Relaxed structures from a DFT study of F on O's site next to interstitial H in Y2O3 (Ia-3)

They can include metastable forms and reference structures, such as a clean host or a free molecule. Learned potentials proposed many of the starting structures, and made any amorphous part.

A periodic cell (FHO95Y64, charge -1, net moment 1 μB), relaxed in DD-r2SCAN (26.7% exact exchange):
161
Lattice="0 -10.5661 -10.5661 10.5661 0 10.5661 -10.5661 -10.5661 0" pbc="T T T"
O -1.609 -11.838 -9.407
O -4.133 -14.245 -9.295
O -6.552 -17.002 -8.958
Y -7.928 -18.489 -7.926
Y -4.956 -15.837 -7.922
Y -2.64 -13.206 -7.921
Y -0.342 -10.572 -7.92
O -6.567 -14.669 -6.882
O -3.988 -11.722 -6.887
O 1.27 -9.412 -6.89
O -6.441 -19.52 -6.551
O -4.133 -17.454 -6.549
O -1.145 -12.181 -6.55
O -8.95 -17.135 -6.438
O -3.68 -14.588 -6.444
O -1.582 -9.31 -6.439
Y -5.267 -13.218 -5.617
Y 0.004 -7.925 -5.63
Y -2.665 -16.179 -5.28
Y -7.924 -15.509 -5.285
Y -2.64 -10.901 -5.278
Y 2.638 -10.215 -5.285
Y -5.288 -18.491 -4.94
Y 0.019 -13.225 -4.943
O -3.68 -19.858 -4.135
O -6.883 -17.119 -4.135
O -1.604 -14.581 -4.127
O 1.606 -11.834 -4.134
O -3.695 -9.291 -4.136
O -1.17 -17.436 -4.004
O -6.43 -14.254 -4.006
O -4.118 -12.166 -4.007
O 1.153 -8.967 -4.019
O -1.154 -6.886 -4.014
O -4.017 -17.006 -3.681
O -9.289 -14.681 -3.682
O 1.276 -14.705 -3.688
O -1.26 -11.724 -3.681
O 4.016 -9.413 -3.682
Y 2.641 -13.219 -2.658
Y -4.943 -10.552 -2.652
Y -2.655 -7.924 -2.654
Y 2.635 -7.921 -2.651
Y -0.344 -5.267 -2.659
Y -2.649 -18.491 -2.634
Y -5.623 -15.85 -2.643
Y -0.335 -15.834 -2.636
Y -7.918 -13.227 -2.606
Y -2.639 -13.201 -2.637
Y 0.345 -10.567 -2.643
Y 5.628 -10.573 -2.644
O -1.272 -19.969 -1.605
O 1.26 -17.005 -1.59
O -4.011 -14.693 -1.606
O -6.541 -11.722 -1.588
O 4.02 -11.721 -1.604
O -1.265 -9.408 -1.593
O 1.26 -6.441 -1.614
O -1.157 -14.249 -1.268
O 1.16 -12.172 -1.29
O -4.124 -8.963 -1.259
O 6.444 -8.971 -1.279
O 4.129 -6.898 -1.302
O -1.159 -3.678 -1.268
O -1.61 -17.117 -1.155
O 3.678 -14.577 -1.152
O -9.413 -12.173 -1.234
O 6.885 -11.835 -1.157
O 1.603 -9.289 -1.166
O -1.6 -6.551 -1.151
O -6.864 -14.589 -1.146
O -3.669 -11.831 -1.146
Y -0.003 -18.486 -0.344
Y -5.276 -13.211 -0.331
Y 5.269 -13.2 -0.329
Y 0.01 -7.927 -0.319
Y 2.637 -16.176 0.016
Y -2.662 -15.515 0.015
Y -7.923 -10.909 0
Y 2.652 -10.881 -0.003
Y -2.63 -10.22 0.01
Y 7.929 -10.229 -0.002
Y 2.63 -5.614 -0.029
Y -2.646 -4.939 -0.004
Y 0.003 -13.212 0.327
Y 5.297 -7.922 0.317
Y -0.007 -2.64 0.349
Y -5.281 -7.921 0.352
O 1.59 -4.008 1.147
O 1.596 -14.551 1.177
O -1.607 -11.847 1.185
O -6.886 -9.291 1.151
O 3.699 -9.255 1.178
O -3.674 -6.553 1.169
O 6.892 -6.569 1.167
O 1.159 -17.448 1.264
O -4.159 -14.279 1.269
O -6.444 -12.152 1.263
O 4.098 -12.149 1.287
O -1.138 -8.986 1.294
O 9.431 -8.981 1.259
O 1.189 -6.863 1.285
O 1.244 -11.676 1.513
O 4.051 -6.385 1.478
O -1.278 -14.701 1.594
O -4.01 -9.409 1.611
O 6.564 -9.417 1.59
O -1.277 -4.132 1.601
O 1.26 -1.142 1.597
Y 0.345 -15.85 2.639
Y -2.699 -13.249 2.636
Y -5.64 -10.56 2.641
Y 4.951 -10.567 2.642
Y -2.632 -7.938 2.643
Y 7.949 -7.931 2.636
Y 0.33 -5.28 2.639
Y 2.631 -2.624 2.636
Y 2.545 -13.1 2.741
Y -0.354 -10.696 2.686
Y 2.819 -7.724 2.704
Y 5.58 -5.351 2.727
F 1.27 -9.235 3.57
O 4.02 -4.021 3.637
O -4.051 -11.72 3.675
O -1.301 -6.432 3.69
O 9.324 -6.446 3.679
O 1.139 -14.319 4.03
O -1.301 -12.238 4.022
O 4.063 -9.054 4.03
O 6.544 -6.949 4.03
O 1.165 -3.692 4.005
H 1.162 -11.64 4.103
O -1.533 -9.325 4.143
O 6.854 -4.04 4.146
O 3.664 -1.238 4.123
O 3.774 -11.842 4.165
O 1.509 -6.551 4.154
Y 5.266 -2.63 4.93
Y -0.056 -7.863 4.988
Y 2.718 -4.99 5.221
Y -2.659 -10.926 5.281
Y 2.623 -10.323 5.293
Y 7.941 -5.629 5.286
Y 0.066 -13.123 5.57
Y 5.205 -7.862 5.571
O 8.984 -4 6.428
O 1.142 -8.997 6.488
O 3.636 -6.546 6.544
O 4.138 -3.691 6.541
O 1.661 -11.832 6.582
O 6.441 -1.597 6.551
O -1.255 -11.706 6.874
O 3.992 -9.426 6.883
O 6.536 -6.429 6.882
Y 0.348 -10.576 7.943
Y 2.639 -7.938 7.934
Y 4.93 -5.287 7.938
Y 7.935 -2.65 7.907
O 6.549 -4.118 8.971
O 4.116 -6.891 9.327
O 1.587 -9.302 9.411

A periodic cell (FHO95Y64, charge +2), relaxed in r2SCAN:
161
Lattice="0 -10.6089 -10.6089 10.6089 0 10.6089 -10.6089 -10.6089 0" pbc="T T T"
O -1.578 -11.879 -9.452
O -4.142 -14.308 -9.333
O -6.58 -17.101 -9.002
Y -7.971 -18.56 -7.961
Y -4.963 -15.915 -7.956
Y -2.651 -13.266 -7.957
Y -0.342 -10.602 -7.955
O -6.583 -14.759 -6.916
O -4.023 -11.77 -6.918
O 1.281 -9.453 -6.9
O -4.151 -17.538 -6.582
O -1.142 -12.217 -6.586
O -6.467 -19.648 -6.549
O -8.995 -17.195 -6.474
O -3.694 -14.646 -6.467
O -1.604 -9.335 -6.474
Y -5.304 -13.262 -5.654
Y -0.016 -7.942 -5.657
Y -2.656 -16.258 -5.301
Y -7.962 -15.565 -5.311
Y -2.652 -10.952 -5.316
Y 2.593 -10.173 -5.226
Y -0.004 -13.257 -4.956
Y -5.294 -18.555 -4.941
O -1.597 -14.64 -4.156
O 1.648 -11.878 -4.183
O -3.703 -19.946 -4.136
O -6.919 -17.188 -4.144
O -3.693 -9.338 -4.146
O -1.163 -17.522 -4.023
O -6.469 -14.297 -4.027
O -4.142 -12.218 -4.032
O 1.157 -8.986 -4.023
O -1.155 -6.916 -4.03
O -4.035 -17.073 -3.696
O 1.282 -14.754 -3.704
O -9.338 -14.748 -3.694
O -1.255 -11.768 -3.708
O 4.023 -9.437 -3.677
Y -5.663 -15.928 -2.675
Y -0.339 -15.915 -2.654
Y -7.977 -13.264 -2.666
Y -2.62 -13.256 -2.683
Y -4.95 -10.596 -2.664
Y -2.648 -7.956 -2.653
Y -0.345 -5.305 -2.652
Y -2.654 -18.564 -2.646
Y 2.66 -13.265 -2.641
Y 0.343 -10.609 -2.637
Y 5.649 -10.606 -2.631
Y 2.653 -7.94 -2.622
O -1.273 -20.049 -1.604
O 1.272 -17.076 -1.606
O -4.021 -14.761 -1.631
O 4.029 -11.771 -1.608
O -1.268 -9.456 -1.612
O 1.276 -6.456 -1.601
O -6.571 -11.765 -1.539
O -1.161 -14.307 -1.278
O -9.453 -12.2 -1.271
O 1.155 -12.221 -1.286
O -4.136 -9.007 -1.271
O 6.463 -8.995 -1.265
O 4.145 -6.906 -1.265
O -1.152 -3.692 -1.273
O -6.918 -14.642 -1.174
O 3.697 -14.643 -1.159
O -3.67 -11.885 -1.192
O 1.606 -9.334 -1.159
O -1.607 -6.58 -1.161
O -1.617 -17.176 -1.147
O 6.915 -11.88 -1.15
Y -5.251 -13.303 -0.5
Y -0.012 -18.556 -0.342
Y 5.305 -13.262 -0.337
Y 0 -7.955 -0.345
Y 2.649 -16.258 0
Y -2.646 -15.57 -0.008
Y 2.654 -10.952 0.005
Y -7.996 -10.906 -0.048
Y -2.632 -10.266 -0.015
Y 7.958 -10.26 0.005
Y 2.658 -5.657 -0.001
Y -2.655 -4.962 -0.003
Y 0.001 -13.26 0.34
Y -5.294 -7.941 0.324
Y -0.02 -2.651 0.326
Y 5.305 -7.957 0.353
O 1.594 -14.644 1.156
O -1.62 -11.886 1.164
O -6.872 -9.402 1.178
O 3.696 -9.33 1.158
O -3.698 -6.581 1.151
O 6.901 -6.545 1.17
O 1.608 -4.029 1.166
O 1.165 -17.534 1.278
O -4.239 -14.222 1.297
O 4.141 -12.217 1.275
O -1.156 -9.002 1.271
O 9.454 -8.996 1.278
O 1.156 -6.91 1.274
O -6.256 -12.37 1.473
O -1.303 -14.754 1.61
O 1.267 -11.77 1.603
O -4.009 -9.435 1.614
O 6.581 -9.439 1.611
O 4.022 -6.454 1.626
O -1.267 -4.148 1.601
O 1.352 -1.157 1.619
H -5.567 -13 1.802
Y 0.341 -15.911 2.65
Y -2.628 -7.934 2.649
Y 0.315 -5.346 2.65
Y -2.631 -13.255 2.654
Y 2.65 -13.259 2.65
Y -0.344 -10.605 2.653
Y 4.961 -10.611 2.653
Y -5.552 -10.464 2.682
Y 2.648 -7.968 2.658
Y 7.954 -7.953 2.651
Y 5.638 -5.321 2.657
Y 2.52 -2.754 2.654
O -4.099 -11.791 3.718
O 1.268 -9.452 3.703
O -1.278 -6.466 3.705
O 9.335 -6.463 3.698
O 4.028 -4.068 3.696
O 1.148 -14.308 4.028
O -1.185 -12.213 4.032
O 4.142 -9.002 4.033
O 6.458 -6.908 4.032
O 1.143 -3.715 4.029
O 3.696 -11.886 4.145
O -1.62 -9.334 4.145
O 1.603 -6.579 4.15
O 6.919 -4.039 4.156
F 3.665 -1.27 4.181
Y -0.002 -7.965 4.973
Y 5.39 -2.729 5.01
Y -2.652 -10.945 5.319
Y 2.653 -10.27 5.303
Y 7.965 -5.663 5.316
Y 2.65 -4.975 5.322
Y -0.008 -13.264 5.646
Y 5.305 -7.963 5.648
O 1.6 -11.884 6.466
O 3.697 -6.58 6.464
O 8.993 -4.029 6.467
O 1.157 -9 6.587
O 4.155 -3.704 6.576
O 6.465 -1.613 6.589
O -1.281 -11.76 6.91
O 4.027 -9.457 6.923
O 6.58 -6.469 6.916
Y 0.327 -10.603 7.943
Y 2.651 -7.949 7.946
Y 4.967 -5.312 7.969
Y 7.962 -2.65 7.971
O 6.582 -4.144 9
O 4.144 -6.92 9.335
O 1.612 -9.336 9.463

A periodic cell (FHO95Y64), relaxed in r2SCAN:
161
Lattice="0 -10.6089 -10.6089 10.6089 0 10.6089 -10.6089 -10.6089 0" pbc="T T T"
O -1.607 -11.881 -9.443
O -4.143 -14.306 -9.331
O -6.579 -17.072 -9.002
Y -7.96 -18.569 -7.952
Y -4.971 -15.905 -7.952
Y -2.649 -13.265 -7.955
Y -0.346 -10.612 -7.948
O -6.594 -14.737 -6.904
O -4.004 -11.77 -6.911
O 1.27 -9.455 -6.912
O -6.467 -19.611 -6.576
O -4.148 -17.524 -6.578
O -1.156 -12.217 -6.571
O -8.997 -17.216 -6.459
O -3.689 -14.648 -6.466
O -1.619 -9.333 -6.451
Y -5.294 -13.279 -5.644
Y 0.001 -7.959 -5.645
Y -2.658 -16.266 -5.309
Y -7.958 -15.582 -5.305
Y -2.654 -10.956 -5.306
Y 2.651 -10.264 -5.302
Y -5.306 -18.569 -4.957
Y 0.005 -13.257 -4.959
O -1.607 -14.642 -4.151
O -3.705 -19.943 -4.136
O -6.908 -17.194 -4.141
O 1.612 -11.887 -4.149
O -3.772 -9.342 -4.145
O -1.156 -17.522 -4.025
O -6.454 -14.311 -4.017
O -4.13 -12.225 -4.015
O 1.157 -9.002 -4.03
O -1.162 -6.91 -4.031
O -4.026 -17.074 -3.692
O 1.275 -14.764 -3.695
O -9.323 -14.732 -3.696
O -1.276 -11.765 -3.695
O 4.027 -9.455 -3.691
Y -2.652 -18.574 -2.653
Y -5.645 -15.918 -2.651
Y -0.358 -15.907 -2.658
Y -2.636 -13.279 -2.656
Y 2.655 -13.263 -2.651
Y 0.347 -10.609 -2.652
Y 2.649 -7.955 -2.651
Y -2.65 -7.947 -2.652
Y -0.337 -5.282 -2.668
Y -7.954 -13.271 -2.634
Y -4.882 -10.665 -2.595
Y 5.649 -10.614 -2.648
O -1.269 -20.054 -1.593
O 1.269 -17.056 -1.606
O -4.025 -14.752 -1.612
O 4.035 -11.778 -1.61
O -6.56 -11.734 -1.617
O -1.279 -9.447 -1.614
O 1.273 -6.456 -1.615
O -1.16 -14.313 -1.282
O 1.159 -12.228 -1.302
O -4.142 -9.007 -1.272
O 6.466 -9.003 -1.27
O 4.145 -6.915 -1.274
O -1.154 -3.691 -1.274
O -1.606 -17.19 -1.156
O 3.701 -14.645 -1.157
O -9.441 -12.206 -1.242
O -3.677 -11.883 -1.158
O 6.915 -11.886 -1.153
O 1.606 -9.329 -1.162
O -1.615 -6.578 -1.167
O -6.896 -14.636 -1.141
Y -0.014 -18.564 -0.329
Y -5.303 -13.269 -0.339
Y 5.298 -13.257 -0.326
Y -0.001 -7.957 -0.336
Y 2.655 -16.232 0.033
Y -2.653 -15.574 -0.001
Y -7.955 -10.946 0.008
Y 2.659 -10.947 -0.005
Y -2.619 -10.257 0.034
Y 7.955 -10.269 0.003
Y 2.649 -5.644 -0.006
Y -2.652 -4.959 -0.001
Y 0.002 -13.261 0.332
Y -5.303 -7.956 0.349
Y 5.306 -7.956 0.344
Y -0.001 -2.647 0.349
O 1.6 -14.623 1.182
O -1.61 -11.894 1.169
O -6.913 -9.33 1.159
O 3.707 -9.323 1.173
O -3.696 -6.58 1.161
O 6.918 -6.582 1.162
O 1.609 -4.022 1.158
O 1.165 -17.524 1.269
O -4.167 -14.318 1.26
O -6.467 -12.215 1.267
O 4.13 -12.206 1.297
O -1.15 -9.009 1.284
O 9.454 -8.998 1.284
O 1.163 -6.892 1.268
O 1.256 -11.75 1.507
O -1.287 -14.763 1.6
O -4.032 -9.45 1.611
O 6.585 -9.447 1.615
O 4.039 -6.446 1.596
O -1.274 -4.144 1.607
O 1.276 -1.149 1.618
Y 0.336 -15.923 2.65
Y -2.679 -13.264 2.643
Y 7.963 -7.956 2.649
Y 2.661 -7.921 2.648
Y 0.346 -5.294 2.648
Y 5.645 -5.296 2.642
Y 2.551 -13.171 2.746
Y -0.301 -10.687 2.724
Y -5.658 -10.607 2.655
Y 4.973 -10.614 2.661
Y -2.64 -7.972 2.654
Y 2.65 -2.648 2.652
O 1.235 -9.317 3.616
O -4.07 -11.773 3.693
O -1.275 -6.46 3.694
O 9.327 -6.469 3.698
O 4.024 -4.147 3.693
O 1.136 -14.404 4.046
O -1.291 -12.268 4.045
O 6.453 -6.917 4.024
O 1.162 -3.685 4.032
H 1.195 -11.81 4.086
O 4.099 -9.026 4.084
O 1.61 -6.543 4.144
O 6.891 -4.039 4.139
O 3.684 -1.276 4.146
O 3.792 -11.876 4.169
O -1.603 -9.346 4.165
Y -0.004 -7.932 4.944
Y 5.297 -2.654 4.96
Y 2.468 -10.378 5.129
Y -2.673 -10.963 5.302
Y 7.978 -5.619 5.304
Y 2.651 -4.954 5.301
Y 0.066 -13.18 5.586
Y 5.329 -7.918 5.593
O 9.016 -4.011 6.45
O 1.196 -9.008 6.549
O 3.698 -6.622 6.458
O 1.661 -11.859 6.584
O 4.148 -3.717 6.581
O 6.459 -1.615 6.583
O -1.257 -11.743 6.906
O 6.58 -6.459 6.895
F 4.008 -9.489 6.951
Y 7.976 -2.648 7.944
Y 0.359 -10.608 7.971
Y 2.571 -7.879 7.976
Y 4.967 -5.304 7.962
O 6.581 -4.146 8.998
O 4.128 -6.929 9.324
O 1.62 -9.31 9.441

A periodic cell (FHO95Y64, charge -1, net moment 1 μB), relaxed in r2SCAN:
161
Lattice="0 -10.6089 -10.6089 10.6089 0 10.6089 -10.6089 -10.6089 0" pbc="T T T"
O -1.615 -11.887 -9.447
O -4.153 -14.303 -9.33
O -6.581 -17.068 -8.994
Y -7.96 -18.564 -7.958
Y -4.978 -15.901 -7.953
Y -2.651 -13.259 -7.953
Y -0.342 -10.615 -7.952
O -6.597 -14.73 -6.909
O -4.002 -11.767 -6.914
O 1.277 -9.452 -6.918
O -6.466 -19.599 -6.58
O -4.153 -17.525 -6.578
O -1.148 -12.231 -6.578
O -8.987 -17.207 -6.462
O -3.695 -14.645 -6.468
O -1.589 -9.345 -6.463
Y 0.004 -7.957 -5.652
Y -5.289 -13.272 -5.639
Y -2.676 -16.244 -5.302
Y -7.956 -15.573 -5.307
Y -2.651 -10.944 -5.299
Y 2.648 -10.258 -5.306
Y -5.309 -18.566 -4.96
Y 0.018 -13.278 -4.963
O -3.695 -19.937 -4.153
O -6.91 -17.191 -4.153
O 1.613 -11.884 -4.153
O -3.709 -9.327 -4.154
O -1.61 -14.638 -4.146
O -1.172 -17.506 -4.019
O -6.454 -14.312 -4.02
O -4.137 -12.215 -4.021
O 1.155 -9.003 -4.034
O -1.157 -6.914 -4.028
O -4.032 -17.072 -3.695
O 1.283 -14.766 -3.701
O -9.325 -14.742 -3.697
O -1.267 -11.77 -3.696
O 4.031 -9.453 -3.697
Y -5.645 -15.914 -2.653
Y 2.652 -13.272 -2.669
Y -4.964 -10.595 -2.662
Y 0.345 -10.61 -2.654
Y 5.65 -10.616 -2.655
Y -2.665 -7.957 -2.664
Y 2.646 -7.953 -2.661
Y -0.345 -5.288 -2.67
Y -2.659 -18.566 -2.645
Y -0.336 -15.897 -2.646
Y -7.95 -13.28 -2.616
Y -2.65 -13.254 -2.648
O -1.279 -20.052 -1.611
O 1.267 -17.072 -1.597
O -4.025 -14.754 -1.613
O -6.569 -11.767 -1.595
O 4.034 -11.766 -1.611
O -1.271 -9.448 -1.6
O 1.267 -6.464 -1.621
O -1.16 -14.307 -1.275
O 1.163 -12.222 -1.297
O -4.142 -8.999 -1.266
O 6.469 -9.007 -1.286
O 4.147 -6.926 -1.309
O -1.162 -3.693 -1.275
O -1.617 -17.189 -1.158
O 3.693 -14.634 -1.155
O -9.453 -12.222 -1.242
O 6.913 -11.885 -1.159
O 1.609 -9.324 -1.168
O -1.607 -6.58 -1.153
O -6.891 -14.646 -1.148
O -3.683 -11.881 -1.148
Y -0.003 -18.561 -0.344
Y -5.297 -13.265 -0.332
Y 5.291 -13.253 -0.329
Y 0.01 -7.959 -0.319
Y 2.647 -16.241 0.016
Y -2.673 -15.579 0.015
Y -7.955 -10.952 0
Y 2.664 -10.923 -0.003
Y -2.641 -10.262 0.01
Y 7.961 -10.272 -0.002
Y 2.64 -5.636 -0.03
Y -2.657 -4.961 -0.004
Y 0.004 -13.266 0.327
Y 5.319 -7.954 0.317
Y -0.007 -2.651 0.349
Y -5.303 -7.953 0.352
O 1.597 -4.021 1.15
O 1.602 -14.608 1.18
O -1.613 -11.896 1.189
O -6.914 -9.327 1.154
O 3.717 -9.292 1.179
O -3.689 -6.581 1.171
O 6.921 -6.597 1.17
O 1.162 -17.519 1.271
O -4.179 -14.337 1.276
O -6.468 -12.202 1.27
O 4.116 -12.199 1.295
O -1.14 -9.022 1.302
O 9.471 -9.017 1.266
O 1.191 -6.889 1.291
O 1.25 -11.72 1.518
O 4.066 -6.409 1.485
O -1.286 -14.763 1.601
O 6.593 -9.457 1.596
O -4.025 -9.45 1.618
O -1.285 -4.151 1.607
O 1.267 -1.145 1.603
Y 0.345 -15.915 2.65
Y -2.71 -13.303 2.646
Y 7.981 -7.963 2.647
Y 0.331 -5.301 2.649
Y 2.642 -2.635 2.647
Y -0.355 -10.741 2.698
Y -5.662 -10.603 2.651
Y 4.973 -10.61 2.652
Y -2.643 -7.971 2.653
Y 2.829 -7.756 2.712
Y 5.605 -5.372 2.736
Y 2.551 -13.149 2.755
F 1.277 -9.279 3.586
O -4.066 -11.767 3.69
O -1.308 -6.456 3.705
O 9.359 -6.47 3.695
O 4.035 -4.043 3.653
O 1.141 -14.379 4.045
O -1.305 -12.288 4.038
O 4.082 -9.088 4.044
O 6.565 -6.976 4.045
O 1.168 -3.707 4.02
H 1.171 -11.696 4.115
O 3.679 -1.246 4.142
O 3.79 -11.89 4.185
O -1.54 -9.361 4.161
O 1.517 -6.579 4.172
O 6.883 -4.054 4.164
Y -0.057 -7.894 5.009
Y 5.288 -2.642 4.951
Y 2.727 -5.009 5.243
Y -2.67 -10.97 5.303
Y 2.632 -10.364 5.313
Y 7.973 -5.651 5.308
Y 0.067 -13.175 5.592
Y 5.227 -7.897 5.595
O 1.145 -9.033 6.517
O 9.02 -4.014 6.451
O 1.668 -11.88 6.605
O 3.652 -6.575 6.565
O 4.156 -3.706 6.569
O 6.465 -1.604 6.579
O -1.261 -11.752 6.901
O 4.005 -9.468 6.91
O 6.565 -6.454 6.91
Y 7.968 -2.661 7.939
Y 0.349 -10.619 7.975
Y 2.65 -7.97 7.965
Y 4.951 -5.308 7.97
O 6.577 -4.137 9.007
O 4.135 -6.919 9.362
O 1.593 -9.338 9.451
